Relaxed surfaces of Ag7Mg (Fm-3m)

Miller indices refer to the conventional cell with roughly a = 8.2 Å. A slab's termination, or an adsorbate's site, needn't be the most stable one. Unless it was free, the lattice is the bulk crystal's, which may come from another functional.

A (111) slab (21 Ag and 3 Mg atoms), relaxed in r2SCAN with the first 8 atoms held:
24
Lattice="5.8144 0 0 -2.9072 5.0354 0 0 0 26.2685" pbc="T T F"
Ag 0 1.678 11.947
Mg 2.907 1.678 11.947
Ag -1.454 4.196 11.947
Ag 1.454 4.196 11.947
Ag 1.454 0.839 14.321
Ag 4.361 0.839 14.321
Ag 0 3.357 14.321
Ag 2.907 3.357 14.321
Mg 0 3.357 7.095
Ag 1.451 0.838 7.244
Ag 4.364 0.838 7.244
Ag 2.907 3.36 7.244
Ag 0 0 9.605
Ag -1.449 2.52 9.587
Ag 1.449 2.52 9.587
Ag 0 5.03 9.587
Mg 0 0 16.706
Ag -1.453 2.518 16.672
Ag 1.453 2.518 16.672
Ag 0 5.035 16.672
Ag 0 1.671 19.031
Ag 2.907 1.678 19.013
Ag -1.46 4.2 19.031
Ag 1.46 4.2 19.031

A (100) slab (21 Ag and 3 Mg atoms), relaxed in r2SCAN with the first 8 atoms held:
24
Lattice="5.8144 0 0 0 5.8144 0 0 0 24.6785" pbc="T T F"
Mg 0 0 11.311
Ag 2.907 0 11.311
Ag 0 2.907 11.311
Ag 2.907 2.907 11.311
Ag 1.454 1.454 13.367
Ag 4.361 1.454 13.367
Ag 1.454 4.361 13.367
Ag 4.361 4.361 13.367
Ag 0 0 7.24
Mg 2.907 2.907 7.177
Ag 2.907 0 7.28
Ag 0 2.907 7.28
Ag 1.456 1.456 9.256
Ag 4.358 1.456 9.256
Ag 1.456 4.358 9.256
Ag 4.358 4.358 9.256
Ag 0 0 15.43
Ag 2.907 0 15.419
Ag 0 2.907 15.419
Mg 2.907 2.907 15.433
Ag 1.462 1.462 17.423
Ag 4.352 1.462 17.423
Ag 1.462 4.352 17.423
Ag 4.352 4.352 17.423

A (331) slab (42 Ag and 6 Mg atoms), relaxed in r2SCAN with the first 16 atoms held:
48
Lattice="5.8144 0 0 2.9072 12.6721 0 0 0 24.7754" pbc="T T F"
Ag 2.907 4.002 10.973
Mg 5.814 4.002 10.973
Ag 4.361 10.338 10.973
Ag 7.268 10.338 10.973
Ag 0 0 11.916
Ag 2.907 0 11.916
Ag 1.454 6.336 11.916
Ag 4.361 6.336 11.916
Ag 1.454 2.334 12.859
Ag 4.361 2.334 12.859
Mg 2.907 8.67 12.859
Ag 5.814 8.67 12.859
Ag 2.907 4.669 13.803
Ag 5.814 4.669 13.803
Ag 4.361 11.005 13.803
Ag 7.268 11.005 13.803
Mg 2.908 7.299 7.246
Ag 1.455 1.044 7.337
Ag 4.361 1.044 7.337
Ag 5.816 7.358 7.353
Ag 2.907 3.346 8.155
Ag 5.814 3.366 8.169
Ag 4.349 9.632 8.155
Ag 7.282 9.631 8.155
Ag 1.462 5.632 9.044
Ag 4.352 5.633 9.044
Ag 2.907 11.942 9.018
Mg 5.815 11.942 8.999
Ag 1.452 1.651 10.068
Ag 4.362 1.651 10.068
Ag 2.907 7.978 10.065
Ag 5.814 7.989 10.094
Mg 2.907 0.672 14.74
Ag 5.815 0.682 14.697
Ag 4.369 7.017 14.703
Ag 7.261 7.018 14.704
Ag 1.451 3.072 15.725
Ag 4.361 3.073 15.725
Ag 2.907 9.378 15.714
Ag 5.813 9.392 15.73
Ag 2.906 5.357 16.617
Ag 4.361 11.666 16.635
Ag 7.265 11.666 16.635
Mg 5.813 5.288 16.77
Ag 2.906 1.314 17.413
Ag 5.812 1.319 17.407
Ag 4.368 7.642 17.442
Ag 7.256 7.641 17.442

A (311) slab (35 Ag and 5 Mg atoms), relaxed in r2SCAN with the first 12 atoms held:
40
Lattice="5.8144 0 0 -2.9072 9.642 0 0 0 26.7963" pbc="T T F"
Ag 0 0.877 12.159
Ag 2.907 0.877 12.159
Ag -1.454 5.698 12.159
Ag 1.454 5.698 12.159
Mg 0 3.506 13.398
Ag 2.907 3.506 13.398
Ag -1.454 8.327 13.398
Ag 1.454 8.327 13.398
Ag 1.454 1.315 14.638
Ag 4.361 1.315 14.638
Ag 0 6.136 14.638
Ag 2.907 6.136 14.638
Ag -0.002 0.014 7.387
Ag -0.002 9.627 7.381
Mg 2.905 2.678 8.408
Ag -0.003 2.623 8.522
Ag -1.469 7.426 8.471
Ag 1.464 7.426 8.471
Ag -0.003 5.248 9.588
Ag 2.905 5.255 9.621
Ag 1.461 0.467 9.735
Ag 4.348 0.466 9.735
Ag 1.461 3.115 10.914
Ag 4.35 3.114 10.915
Ag -0.003 7.866 10.927
Mg 2.905 7.877 10.909
Ag 1.463 3.963 15.88
Ag 4.357 3.962 15.88
Mg 0.002 8.722 15.885
Ag 2.91 8.712 15.876
Ag 0.002 1.713 17.06
Ag 2.91 1.732 17.064
Ag -1.449 6.563 17.196
Ag 1.453 6.564 17.198
Ag 0.003 4.389 18.329
Ag -1.44 9.181 18.292
Ag 1.445 9.181 18.293
Mg 2.909 4.468 18.468
Ag 1.461 2.199 19.416
Ag 4.357 2.198 19.416
